Relaxed crystal structures

Zr3ZnN (Cmcm), relaxed in PBEsol:
{"group": "Cmcm", "cell": {"a": 3.312, "b": 11.397, "c": 8.816}, "sites": [["Zr", "4c", 0, 0.0489, 0.25], ["Zr", "8f", 0, 0.374, 0.0491], ["Zn", "4c", 0, 0.7438, 0.25], ["N", "4a", 0, 0, 0]]}
